Relaxed point defects in MgCa7Cu8N8 (I-4m2)

Each is one defect in a periodic cell, named by the atoms that it adds and removes. Nearby atoms may have rearranged, and its site needn't be the most stable one. Unless it was free, the lattice is the bulk crystal's, which may come from another functional.

N in place of one Cu atom (Ca28Cu31Mg4N33, charge +2), loosely relaxed in r2SCAN:
96
Lattice="-7.3065 -7.3065 0 7.3065 -7.3065 0 0 0 13.265" pbc="T T T"
Ca 3.558 -10.955 0.031
Ca -0.067 -3.644 0.001
Ca 0.042 -10.965 0.056
N 5.636 -7.314 1.414
N -1.661 -7.318 1.483
N 1.759 -7.146 1.517
N 1.774 -10.738 1.637
Cu -5.451 -9.114 1.593
Cu -1.821 -9.143 1.64
Cu 5.463 -9.132 1.638
Cu 1.832 -8.968 1.627
Cu -1.814 -5.488 1.642
Cu 5.474 -5.496 1.627
Cu 1.813 -5.371 1.618
N 1.776 -3.567 1.631
N -1.841 -10.981 1.691
N -5.468 -7.347 1.728
N -1.877 -3.661 1.687
N -5.172 -6.243 2.132
Ca 0.059 -10.97 3.289
Ca 3.537 -11.034 3.297
Ca 0.047 -7.298 3.275
Ca 3.633 -7.31 3.315
Ca 7.225 -7.267 3.329
Ca -0.044 -3.648 3.33
Ca -3.636 -10.964 3.38
Ca -3.417 -7.338 3.47
Cu -5.465 -9.095 4.945
Cu 5.467 -9.126 4.946
N 0.004 -1.811 4.941
N 0.002 -12.798 4.979
Cu -1.811 -9.155 5.016
N 0.009 -9.143 4.975
Cu 1.838 -9.124 4.996
Cu -5.47 -5.545 5.032
Cu -1.825 -5.481 5.018
N 0.001 -5.47 4.974
Cu 1.831 -5.484 5.005
Cu 5.473 -5.5 5
N 3.656 -9.263 5.093
N 3.653 -5.395 5.117
N -3.644 -9.248 5.154
N -3.648 -5.416 5.163
Ca 0.005 -10.973 6.589
Ca -0.008 -7.311 6.64
Ca 3.649 -7.329 6.647
Ca 7.292 -7.32 6.64
Mg -3.654 -3.668 6.605
Mg 3.649 -3.661 6.628
Ca 0.002 -3.637 6.586
Ca -3.652 -7.328 6.704
N -1.947 -10.964 8.107
N 1.938 -10.966 8.103
N -1.945 -3.66 8.091
N 1.936 -3.655 8.104
Cu 1.813 -12.785 8.27
Cu -1.816 -9.145 8.281
Cu 1.81 -9.146 8.268
N -5.492 -7.314 8.318
N -1.823 -7.312 8.333
N 1.814 -7.311 8.304
N 5.465 -7.315 8.301
Cu -1.82 -5.478 8.275
Cu 1.814 -5.477 8.261
Cu 5.473 -5.479 8.271
Cu -1.829 -1.842 8.274
Cu 1.811 -1.838 8.27
Ca -3.664 -10.936 9.895
Ca 3.635 -7.304 9.946
Ca 7.296 -7.315 9.948
Ca -3.666 -3.667 9.892
Ca -0.006 -3.657 9.935
Ca -0.015 -10.961 9.955
Ca -3.66 -7.309 9.969
Ca -0.005 -7.303 10.004
Cu -1.851 -12.759 11.583
N -3.671 -9.106 11.636
Cu -1.832 -9.139 11.643
Cu 1.797 -9.147 11.594
N 3.623 -9.142 11.581
Cu -5.514 -5.517 11.601
N -3.685 -5.487 11.632
N 3.628 -5.461 11.583
Cu -1.848 -5.443 11.612
Cu 1.798 -5.439 11.61
Cu -1.866 -1.865 11.586
N -0.029 -12.901 11.75
Cu -5.505 -9.09 11.699
N -0.037 -1.746 11.711
N -0.016 -9.038 11.768
N -0.024 -5.559 11.75
Mg 6.984 -7.33 13.018
Ca -3.548 -7.275 13.229
Ca 3.614 -7.296 13.208
Ca -3.636 -10.953 13.25
Mg 0 -7.282 13.252

N in place of one Cu atom (Ca28Cu31Mg4N33, charge -2), loosely relaxed in r2SCAN:
96
Lattice="-7.3065 -7.3065 0 7.3065 -7.3065 0 0 0 13.265" pbc="T T T"
Ca 0.041 -3.665 0.049
Ca 3.667 -3.678 0.028
Mg 0.019 -0.055 -0.001
Ca 0.004 -10.99 0.052
Ca -3.66 -3.77 0.093
N -5.682 -7.487 1.376
N -1.783 -7.286 1.367
N 1.621 -7.327 1.413
N 5.559 -7.281 1.457
N 1.81 -10.885 1.574
Cu -1.868 -9.102 1.645
Cu 5.444 -9.113 1.627
Cu -1.792 -5.468 1.602
Cu 5.435 -5.469 1.646
Cu 1.828 -1.935 1.615
N -1.773 -10.945 1.721
Cu 1.852 -5.552 1.666
N 1.878 -3.757 1.692
N -1.737 -3.633 1.687
Cu 1.972 -9.082 1.793
N 2.275 -12.04 2.145
Ca -4.088 -6.71 2.941
Ca -7.279 -7.289 3.168
Ca -0.078 -7.334 3.216
Ca 0.13 -11.044 3.299
Ca 3.661 -7.289 3.321
Ca 0.043 -3.654 3.307
Ca -3.622 -10.911 3.383
Ca 3.756 -10.842 3.438
N -0.001 -9.15 4.95
Cu 1.843 -9.091 4.942
N -0.001 -12.802 4.986
Cu -5.442 -9.092 4.959
Cu -1.849 -9.116 4.958
Cu 5.494 -9.054 5.002
Cu -1.842 -5.504 5.008
N -0.006 -5.498 4.957
Cu 1.827 -5.529 4.966
Cu 5.475 -5.52 5.01
N 0.019 -1.818 4.954
Cu 1.83 -12.763 5.13
N 3.649 -5.394 5.137
N 3.668 -9.168 5.242
N -3.645 -5.286 5.221
N -3.649 -9.327 5.264
Ca -0.021 -10.944 6.581
Ca -3.648 -7.317 6.602
Ca 0.004 -7.329 6.617
Ca 0.001 -3.656 6.565
Mg 3.647 -3.681 6.64
Ca 0.011 -0.01 6.624
Mg 3.658 -10.933 6.66
Ca 3.65 -7.28 6.704
N -1.939 -10.976 8.119
N 1.927 -10.966 8.115
N -1.933 -3.661 8.111
N 1.927 -3.674 8.096
Cu -1.794 -12.792 8.292
Cu 1.802 -12.791 8.266
Cu -1.806 -9.153 8.278
Cu 1.797 -9.151 8.298
N -5.478 -7.323 8.31
N -1.821 -7.32 8.297
N 1.814 -7.319 8.343
N 5.491 -7.317 8.342
Cu -1.806 -5.485 8.263
Cu 1.785 -5.488 8.296
Cu 1.803 -1.851 8.273
Cu -1.801 -1.842 8.283
Ca -0.006 -10.976 9.949
Ca -3.649 -7.332 9.93
Ca -3.658 -3.679 9.9
Ca -0.016 -3.677 9.941
Ca 3.645 -3.691 9.881
Ca -0.013 -7.334 10.006
Ca 3.654 -7.34 9.976
Ca 0.002 -0.027 10.002
Cu -1.823 -12.782 11.612
Cu 1.807 -12.767 11.557
N -3.664 -9.174 11.556
Cu -1.833 -9.198 11.599
Cu 1.811 -9.214 11.621
N 3.638 -9.192 11.611
N -3.67 -5.513 11.575
Cu -1.833 -5.472 11.596
Cu 1.815 -5.464 11.598
N 3.649 -5.51 11.601
Cu -1.839 -1.909 11.621
Cu 1.81 -1.913 11.574
N -0.009 -5.59 11.738
N -0.016 -1.784 11.704
N -0.003 -12.911 11.774
N -0.013 -9.067 11.773
Ca 3.617 -7.356 13.243
Ca -3.762 -7.339 13.197
Mg -0.043 -7.313 13.245

N in place of one Cu atom (Ca28Cu31Mg4N33, charge -1, atomic moments summing to 0.7 μB), loosely relaxed in r2SCAN:
96
Lattice="-7.3065 -7.3065 0 7.3065 -7.3065 0 0 0 13.265" pbc="T T T"
Ca -0.03 -10.988 0.039
Ca 0.034 -3.664 0.043
Ca 3.656 -3.672 0.02
Mg 0.042 -0.05 0.007
Ca -3.644 -3.753 0.07
N -5.642 -7.46 1.389
N -1.778 -7.288 1.392
N 1.643 -7.348 1.443
N 5.572 -7.285 1.458
N 1.755 -10.934 1.638
Cu 1.964 -9.118 1.641
Cu 5.452 -9.111 1.628
Cu 1.854 -5.557 1.649
Cu -1.8 -5.469 1.607
Cu 5.431 -5.474 1.64
Cu 1.842 -1.924 1.617
N -1.797 -10.949 1.708
Cu -1.872 -9.104 1.653
N 1.868 -3.756 1.7
N -1.758 -3.633 1.689
N 2.222 -12.061 2.18
Ca -4.001 -6.826 3.01
Ca -7.266 -7.272 3.171
Ca -0.07 -7.322 3.224
Ca 0.049 -11.041 3.323
Ca 3.664 -7.281 3.326
Ca 0.046 -3.657 3.314
Ca -3.636 -10.923 3.381
Ca -3.512 -3.562 3.449
Cu -1.848 -9.106 4.945
N 0.002 -9.144 4.929
N 0.02 -1.809 4.948
N -0.008 -12.802 4.991
Cu -5.444 -9.083 4.951
Cu 1.841 -9.101 4.959
Cu 5.498 -9.051 4.993
Cu -1.841 -5.508 5.012
N -0.009 -5.498 4.958
Cu 1.824 -5.53 4.979
Cu 5.468 -5.518 5.02
Cu 1.823 -12.769 5.13
N 3.644 -5.397 5.132
N -3.649 -9.302 5.235
N 3.668 -9.17 5.192
N -3.652 -5.302 5.184
Ca -0.028 -10.942 6.582
Ca -3.646 -7.315 6.614
Ca -0.001 -7.325 6.625
Ca 0.001 -3.65 6.566
Mg 3.644 -3.669 6.635
Ca 0.008 -0.009 6.635
Mg 3.655 -10.94 6.654
Ca 3.651 -7.286 6.696
N -1.946 -10.97 8.111
N 1.927 -10.963 8.104
N -1.941 -3.658 8.098
N 1.926 -3.668 8.093
Cu -1.803 -12.789 8.287
Cu 1.805 -12.787 8.264
Cu -1.81 -9.149 8.283
Cu 1.801 -9.148 8.283
N -5.475 -7.317 8.312
N -1.822 -7.315 8.302
N 1.816 -7.317 8.336
N 5.485 -7.315 8.339
Cu -1.807 -5.48 8.266
Cu 1.79 -5.484 8.288
Cu -1.808 -1.841 8.28
Cu 1.806 -1.846 8.277
Ca -0.006 -10.974 9.944
Ca -3.65 -7.324 9.935
Ca -3.655 -3.673 9.893
Ca -0.014 -3.673 9.941
Ca 3.646 -3.684 9.877
Ca -0.005 -7.332 10.002
Ca 3.651 -7.343 9.975
Ca 0.002 -0.021 9.999
Cu -1.822 -12.778 11.609
Cu 1.809 -12.763 11.568
N -3.659 -9.168 11.558
Cu -1.83 -9.193 11.599
Cu 1.816 -9.213 11.645
N 3.645 -9.194 11.618
N -3.666 -5.5 11.593
Cu -1.829 -5.472 11.602
Cu 1.817 -5.468 11.605
N 3.651 -5.504 11.597
Cu -1.831 -1.903 11.626
Cu 1.815 -1.901 11.573
N -0.01 -1.775 11.717
N -0.001 -12.907 11.781
N -0.009 -9.065 11.777
N -0.006 -5.598 11.757
Ca -3.741 -7.342 13.193
Mg -0.047 -7.319 13.248
Ca 3.64 -7.339 13.227

N in place of one Mg atom (Ca28Cu32Mg3N33, charge +1), loosely relaxed in r2SCAN:
96
Lattice="-7.3065 -7.3065 0 7.3065 -7.3065 0 0 0 13.265" pbc="T T T"
Ca -3.651 -10.946 0.017
Mg 0.033 -7.304 0.03
Ca 3.771 -7.306 0.009
Ca -3.651 -3.664 0.017
Ca -0.014 -11.111 0.056
Ca -3.567 -7.307 0.055
Ca -0.014 -3.502 0.055
N 1.738 -7.307 1.423
N -1.619 -7.305 1.482
N -1.808 -10.966 1.641
N 1.802 -10.976 1.619
Cu -5.386 -9.099 1.649
Cu -1.782 -9.134 1.619
Cu 1.827 -9.137 1.553
Cu -5.385 -5.514 1.65
Cu -1.783 -5.477 1.619
Cu 1.827 -5.477 1.554
N -1.808 -3.645 1.641
N 1.801 -3.638 1.619
Cu 5.4 -9.113 1.747
Cu 5.4 -5.499 1.747
N -5.197 -7.307 1.838
N 5.28 -7.306 1.906
Ca -7.27 -7.305 3.163
Ca 0.045 -7.306 3.25
Ca 0.016 -10.955 3.293
Ca 0.016 -3.656 3.294
Ca -3.654 -10.956 3.359
Ca -3.503 -7.307 3.4
Ca 3.531 -7.307 3.388
Ca -3.654 -3.655 3.36
N 0.008 -12.8 4.916
N 0.009 -1.81 4.915
Cu -5.462 -9.129 4.991
Cu -1.816 -9.146 5.014
N 0.009 -9.13 4.962
Cu 1.835 -9.148 5.036
Cu 5.477 -9.133 4.957
Cu -5.462 -5.483 4.99
Cu -1.816 -5.467 5.013
N 0.009 -5.482 4.963
Cu 1.835 -5.463 5.035
Cu 5.476 -5.479 4.956
N -3.638 -9.244 5.161
N 3.657 -9.244 5.171
N -3.638 -5.369 5.162
N 3.656 -5.368 5.172
Ca 7.292 -7.306 6.532
Mg -3.646 -10.962 6.608
Ca -0.013 -10.986 6.551
Ca 0.003 -7.306 6.628
Mg -3.646 -3.651 6.608
Ca -0.014 -3.625 6.551
Ca -3.626 -7.307 6.652
Ca 3.664 -7.307 6.668
N -1.941 -10.958 8.111
N 1.922 -10.958 8.115
N -1.942 -3.655 8.112
N 1.921 -3.656 8.115
Cu 1.808 -12.776 8.235
Cu 1.815 -9.135 8.241
N -5.45 -7.307 8.231
Cu 1.815 -5.479 8.241
Cu 1.808 -1.838 8.234
Cu -1.802 -12.772 8.337
Cu -1.816 -9.136 8.262
N -1.804 -7.306 8.332
N 1.824 -7.307 8.34
N 5.468 -7.307 8.294
Cu -1.816 -5.477 8.262
Cu -1.803 -1.841 8.337
Ca -7.254 -7.308 9.739
Ca -0.006 -10.846 9.829
Ca -0.006 -3.766 9.83
Ca -3.674 -10.926 9.884
Ca -3.63 -7.308 9.939
Ca -3.674 -3.683 9.884
Ca 0.006 -7.309 10.01
Ca 3.628 -7.307 9.959
Cu -1.823 -12.737 11.583
Cu -1.839 -9.186 11.641
Cu 1.826 -9.228 11.648
N 3.668 -9.153 11.579
N -3.698 -9.125 11.605
N -3.699 -5.486 11.605
N 3.665 -5.458 11.578
Cu -1.841 -5.43 11.64
Cu 1.823 -5.384 11.646
Cu -1.82 -1.876 11.588
N -0.005 -9.136 11.717
Cu -5.498 -8.85 11.721
Cu -5.5 -5.759 11.717
N -0.007 -5.482 11.72
N -0.033 -13.416 11.914
N -0.032 -1.193 11.92
N 6.696 -7.305 12.173

N in place of one Mg atom (Ca28Cu32Mg3N33, charge -1, atomic moments summing to 1.4 μB), loosely relaxed in r2SCAN:
96
Lattice="-7.3065 -7.3065 0 7.3065 -7.3065 0 0 0 13.265" pbc="T T T"
N 6.138 -6.994 0.907
N -1.635 -7.3 1.427
N 1.791 -7.311 1.486
N 1.803 -10.977 1.642
Cu -1.82 -9.095 1.591
Cu 1.893 -9.143 1.605
Cu -1.821 -5.504 1.619
Cu 1.888 -5.483 1.586
N 1.809 -3.65 1.636
Cu -1.84 -12.681 1.679
N -1.862 -10.905 1.705
Cu -5.378 -9.117 1.707
Cu -5.392 -5.514 1.696
N -1.823 -3.687 1.669
N 5.286 -7.378 1.846
Cu 5.292 -9.233 1.949
N -5.193 -7.316 1.917
Ca -7.195 -7.313 3.208
Ca 0.032 -7.31 3.23
Ca 0.022 -10.928 3.296
Ca 0.031 -3.698 3.293
Ca -3.488 -7.319 3.409
Ca 3.51 -7.316 3.395
Ca -3.7 -3.731 3.391
Ca 3.633 -3.633 3.374
N 0.008 -12.809 4.903
Cu 5.474 -9.123 4.86
Cu 5.482 -5.526 4.927
N 0.007 -1.819 4.916
Cu -5.462 -9.119 4.968
Cu -1.816 -9.14 5.036
N 0.012 -9.13 4.952
Cu 1.839 -9.13 5.01
Cu -5.465 -5.514 4.997
Cu -1.816 -5.493 5.047
N 0.012 -5.497 4.955
Cu 1.839 -5.504 5.023
N 3.66 -9.258 5.15
N 3.663 -5.399 5.123
N -3.64 -9.251 5.165
N -3.641 -5.398 5.184
Mg -3.639 -10.969 6.616
Ca 0.012 -10.995 6.555
Ca 0.011 -7.316 6.646
Mg -3.637 -3.661 6.626
Ca 0.007 -3.627 6.556
Ca 0 -0.016 6.635
Ca -3.668 -7.324 6.703
Ca 3.698 -7.325 6.682
N -1.936 -10.96 8.039
N 1.961 -10.96 8.046
N 1.962 -3.663 8.042
N -1.935 -3.661 8.051
Cu -1.815 -9.14 8.223
Cu 1.849 -9.139 8.219
Cu -1.819 -5.482 8.228
Cu 1.849 -5.483 8.211
Cu -1.808 -12.78 8.259
Cu 1.826 -12.783 8.255
N -5.497 -7.312 8.326
N -1.808 -7.311 8.325
N 1.838 -7.311 8.308
N 5.508 -7.31 8.321
Cu -1.807 -1.841 8.279
Cu 1.822 -1.841 8.26
Ca 0.017 -10.827 9.839
Ca -3.639 -10.957 9.863
Ca 0.022 -3.783 9.851
Ca -3.643 -3.66 9.87
Ca -3.645 -7.303 9.966
Ca 0.018 -7.304 10.017
Ca 3.665 -7.3 9.953
Ca -7.293 -7.297 10.062
N 0.02 -12.541 11.338
N 0.014 -2.052 11.352
Cu -1.787 -12.687 11.53
Cu 1.82 -12.706 11.534
Cu -1.792 -1.91 11.504
Cu 1.818 -1.893 11.519
N -3.645 -9.13 11.58
Cu -1.809 -9.141 11.639
Cu 1.837 -9.139 11.634
N 3.673 -9.139 11.593
N -3.642 -5.471 11.586
Cu -1.808 -5.467 11.642
Cu 1.837 -5.466 11.643
N 3.673 -5.466 11.595
N 0.016 -8.991 11.806
N 0.016 -5.609 11.81
Ca 0.02 -11.026 13.233
Ca -3.674 -10.924 13.234
Ca -3.723 -7.301 13.246
Mg 0.038 -7.302 13.245
Ca 3.734 -7.312 13.178
Ca -3.655 -3.669 13.249
Ca 0.001 -3.561 13.247

N in place of one Mg atom (Ca28Cu32Mg3N33, charge -3), loosely relaxed in r2SCAN:
96
Lattice="-7.3065 -7.3065 0 7.3065 -7.3065 0 0 0 13.265" pbc="T T T"
Ca 0.005 -11.157 0.024
N -1.668 -7.332 1.431
N 1.669 -7.333 1.433
N -2.078 -10.961 1.649
N 2.081 -10.96 1.646
Cu -1.809 -9.163 1.57
Cu 1.811 -9.163 1.579
Cu -1.778 -5.507 1.584
Cu 1.782 -5.507 1.589
N -1.772 -3.673 1.644
N 1.771 -3.674 1.64
N 0.003 -12.681 1.728
Cu -5.413 -9.136 1.697
Cu 5.413 -9.135 1.691
Cu -5.444 -5.539 1.656
Cu 5.452 -5.541 1.651
N -5.119 -7.357 1.872
N 5.119 -7.356 1.87
Ca -0.005 -14.555 3.075
Ca -0.001 -7.344 3.216
Ca 0 -11.034 3.259
Ca 0.002 -3.656 3.281
Ca -3.479 -7.326 3.388
Ca 3.49 -7.324 3.391
Ca -3.598 -3.677 3.351
Ca 3.602 -3.678 3.351
N 0.001 -5.499 4.942
Cu -1.825 -9.162 5.01
Cu 1.826 -9.161 5.009
Cu -5.473 -9.119 4.958
N 0.001 -9.123 4.982
Cu 5.476 -9.121 4.961
Cu -5.47 -5.509 5.01
Cu -1.823 -5.501 5.022
Cu 1.825 -5.503 5.023
Cu 5.473 -5.508 5.016
N 0.001 -1.843 4.952
N 0.001 -12.807 5.074
N -3.649 -9.258 5.163
N 3.65 -9.259 5.163
N -3.643 -5.391 5.167
N 3.644 -5.391 5.167
Ca 0.001 -3.646 6.546
Ca 0 -10.98 6.574
Ca -0.002 -7.32 6.631
Mg -3.651 -3.669 6.609
Mg 3.652 -3.667 6.61
Ca -0.001 -0.028 6.619
Ca -3.676 -7.329 6.676
Ca 3.678 -7.33 6.676
N -1.955 -10.971 8.058
N 1.959 -10.971 8.059
N -1.94 -3.677 8.051
N 1.944 -3.677 8.052
Cu -1.837 -9.152 8.226
Cu 1.841 -9.152 8.226
Cu -1.835 -5.497 8.226
Cu 1.838 -5.497 8.224
N -5.491 -7.328 8.318
N -1.821 -7.324 8.311
N 1.821 -7.324 8.312
N 5.491 -7.327 8.317
Cu -5.471 -5.49 8.259
Cu 5.473 -5.489 8.256
Cu -1.818 -1.855 8.257
Cu 1.821 -1.856 8.259
Ca 0.003 -3.792 9.845
Ca 0.002 -10.837 9.864
Ca -3.647 -3.675 9.864
Ca 3.659 -3.673 9.864
Ca -3.651 -7.331 9.961
Ca 0.002 -7.331 10.008
Ca 3.659 -7.33 9.959
Ca 0.001 -0.019 10.029
N 0.002 -12.596 11.28
N 0.002 -2.061 11.324
Cu -1.806 -12.74 11.505
Cu 1.81 -12.739 11.501
Cu -1.802 -1.912 11.517
Cu 1.807 -1.913 11.514
N -3.656 -9.162 11.556
Cu -1.818 -9.177 11.643
Cu 1.822 -9.177 11.641
N 3.66 -9.161 11.555
N -3.652 -5.5 11.566
Cu -1.818 -5.49 11.613
Cu 1.823 -5.49 11.614
N 3.656 -5.499 11.564
N 0.002 -9.009 11.764
N 0.002 -5.625 11.776
Ca -3.688 -7.337 13.233
Mg 0.001 -7.343 13.245
Ca 3.685 -7.337 13.231
Ca -3.588 -3.673 13.233
Ca 3.593 -3.672 13.235
Ca -0.004 -3.573 13.236

N in place of one Mg atom (Ca28Cu32Mg3N33, charge -2, atomic moments summing to 0.7 μB), loosely relaxed in r2SCAN:
96
Lattice="-7.3065 -7.3065 0 7.3065 -7.3065 0 0 0 13.265" pbc="T T T"
N 5.971 -7.09 1.052
Cu -1.492 -12.596 1.278
N -1.653 -7.302 1.409
N 1.737 -7.302 1.478
N 1.837 -10.967 1.65
Cu -1.785 -9.095 1.552
Cu 1.898 -9.131 1.613
Cu -1.82 -5.52 1.609
Cu 1.849 -5.482 1.582
N -1.776 -3.723 1.63
N 1.828 -3.649 1.643
N -1.871 -10.889 1.718
Cu -5.391 -9.115 1.722
Cu -5.45 -5.512 1.674
Cu 5.184 -9.296 1.932
N -5.224 -7.312 1.912
N 5.153 -7.466 2.048
Ca -7.281 -7.292 3.173
Ca 0.008 -7.319 3.215
Ca 0.007 -10.955 3.27
Ca 0.023 -3.693 3.286
Ca 3.671 -3.685 3.343
Ca 3.456 -7.357 3.441
Ca -3.51 -7.327 3.382
Ca -3.707 -3.737 3.39
N -0.004 -12.812 4.913
Cu -5.47 -9.133 4.944
N 0.002 -9.137 4.949
Cu -1.843 -1.845 4.915
N -0.001 -1.823 4.918
Cu 1.827 -9.163 5.04
Cu -1.824 -9.145 5.027
Cu -5.478 -5.524 5.005
Cu -1.827 -5.504 5.044
N 0.001 -5.503 4.954
Cu 5.472 -5.522 5.002
N -3.647 -9.265 5.144
Cu 1.827 -5.497 5.051
N 3.645 -9.289 5.208
N -3.652 -5.415 5.187
N 3.65 -5.405 5.15
Ca 0.006 -10.999 6.549
Ca 0.014 -7.322 6.637
Mg -3.646 -3.672 6.633
Mg 3.656 -3.663 6.605
Ca 0 -3.627 6.55
Ca 0.004 -0.028 6.625
Ca -3.679 -7.339 6.688
Ca 3.698 -7.337 6.7
N -1.942 -10.959 8.042
N 1.96 -3.661 8.047
N 1.952 -10.959 8.059
N -1.939 -3.661 8.062
Cu -1.806 -12.78 8.244
Cu -1.819 -9.139 8.217
Cu 1.848 -9.136 8.229
Cu -1.821 -5.482 8.222
Cu 1.852 -5.481 8.208
Cu 1.824 -12.783 8.257
N -5.495 -7.311 8.326
N -1.809 -7.311 8.307
N 1.847 -7.308 8.316
N 5.516 -7.308 8.334
Cu -1.802 -1.84 8.29
Cu 1.822 -1.84 8.269
Ca 0.014 -10.819 9.828
Ca -3.628 -10.967 9.873
Ca 0.029 -3.783 9.854
Ca -3.641 -3.655 9.877
Ca -3.639 -7.297 9.961
Ca 0.023 -7.273 10
Ca 3.686 -7.282 9.974
Ca 0.016 -14.582 10.069
N 0.036 -12.513 11.343
N 0.034 -2.04 11.327
Cu 1.832 -12.696 11.55
Cu -1.773 -1.902 11.492
Cu 1.837 -1.893 11.5
Cu -1.761 -12.674 11.635
N -3.626 -9.125 11.571
Cu -1.792 -9.107 11.617
Cu 1.865 -9.105 11.595
N 3.696 -9.13 11.594
N -3.63 -5.47 11.581
Cu -1.797 -5.462 11.637
N 3.692 -5.466 11.597
Cu 1.857 -5.464 11.661
N 0.039 -8.94 11.75
N 0.03 -5.583 11.797
Ca 0.109 -10.903 13.194
Mg 0.042 -7.274 13.238
Ca 0.016 -3.534 13.245
Ca -3.649 -10.92 13.253
Ca -3.734 -7.301 13.254
Ca 3.773 -7.32 13.251
Ca -3.637 -3.668 13.258

N in place of one Mg atom (Ca28Cu32Mg3N33, charge -4, atomic moments summing to 0.5 μB), loosely relaxed in r2SCAN:
96
Lattice="-7.3065 -7.3065 0 7.3065 -7.3065 0 0 0 13.265" pbc="T T T"
Ca 0.003 -11.177 0.051
N -1.661 -7.323 1.427
N 1.662 -7.322 1.427
N -2.081 -10.943 1.643
N 2.083 -10.941 1.642
Cu -1.818 -9.15 1.572
Cu 1.821 -9.148 1.58
Cu -1.783 -5.503 1.59
Cu 1.789 -5.503 1.596
N -1.768 -3.674 1.641
N 1.77 -3.673 1.64
Cu -5.41 -9.14 1.7
Cu 5.412 -9.14 1.694
Cu -5.423 -5.535 1.671
Cu 5.426 -5.536 1.664
N 0.001 -12.696 1.753
N -5.106 -7.366 1.876
N 5.108 -7.367 1.877
Ca 0 -14.561 3.051
Ca 0.001 -11.035 3.245
Ca 0.003 -7.347 3.208
Ca -3.601 -3.677 3.342
Ca 3.607 -3.679 3.343
Ca 0.003 -3.649 3.276
Ca -3.479 -7.322 3.379
Ca 3.488 -7.319 3.383
N 0.002 -5.5 4.937
Cu -1.822 -9.157 5.011
Cu 1.828 -9.159 5.01
Cu -5.472 -9.12 4.958
N 0.003 -9.122 4.984
Cu 5.477 -9.123 4.96
Cu -5.47 -5.51 5.011
Cu -1.822 -5.501 5.022
Cu 1.826 -5.502 5.024
Cu 5.474 -5.511 5.016
N 0.003 -1.85 4.96
N 0.002 -12.808 5.083
N -3.646 -9.259 5.166
N 3.652 -9.259 5.164
N -3.642 -5.387 5.169
N 3.646 -5.388 5.171
Ca 0.002 -10.98 6.576
Ca 0.002 -7.319 6.634
Mg -3.65 -3.668 6.615
Ca 0.002 -3.652 6.553
Mg 3.654 -3.668 6.615
Ca 0.002 -0.032 6.621
Ca -3.675 -7.33 6.677
Ca 3.678 -7.331 6.679
N -1.956 -10.972 8.06
N 1.959 -10.973 8.06
N -1.944 -3.678 8.052
N 1.949 -3.678 8.052
Cu -1.831 -9.153 8.224
Cu 1.835 -9.154 8.226
Cu -1.835 -5.498 8.225
Cu 1.836 -5.498 8.225
N -5.488 -7.33 8.317
N -1.824 -7.326 8.311
N 1.829 -7.326 8.311
N 5.491 -7.329 8.318
Cu -5.471 -5.492 8.259
Cu 5.474 -5.491 8.256
Cu -1.818 -1.856 8.257
Cu 1.82 -1.857 8.258
Ca 0.002 -3.795 9.832
Ca 0.001 -10.84 9.86
Ca -3.652 -3.674 9.861
Ca 3.657 -3.675 9.861
Ca -3.652 -7.335 9.955
Ca 0.001 -7.329 10
Ca 3.656 -7.331 9.955
Ca 0.001 -0.021 10.021
N 0 -12.6 11.278
N -0.002 -2.065 11.319
Cu -1.808 -12.741 11.502
Cu 1.808 -12.74 11.497
Cu -1.806 -1.915 11.514
Cu 1.804 -1.917 11.512
N -3.66 -9.161 11.558
Cu -1.821 -9.178 11.642
Cu 1.819 -9.175 11.642
N 3.657 -9.159 11.557
N -3.653 -5.501 11.553
Cu -1.82 -5.489 11.605
Cu 1.821 -5.489 11.607
N 3.653 -5.5 11.556
N -0.001 -9.008 11.762
N 0 -5.626 11.771
Ca -3.691 -7.327 13.245
Mg -0.001 -7.339 13.246
Ca 3.688 -7.328 13.246
Ca -3.594 -3.678 13.241
Ca 3.592 -3.677 13.243
Ca 0 -3.575 13.241
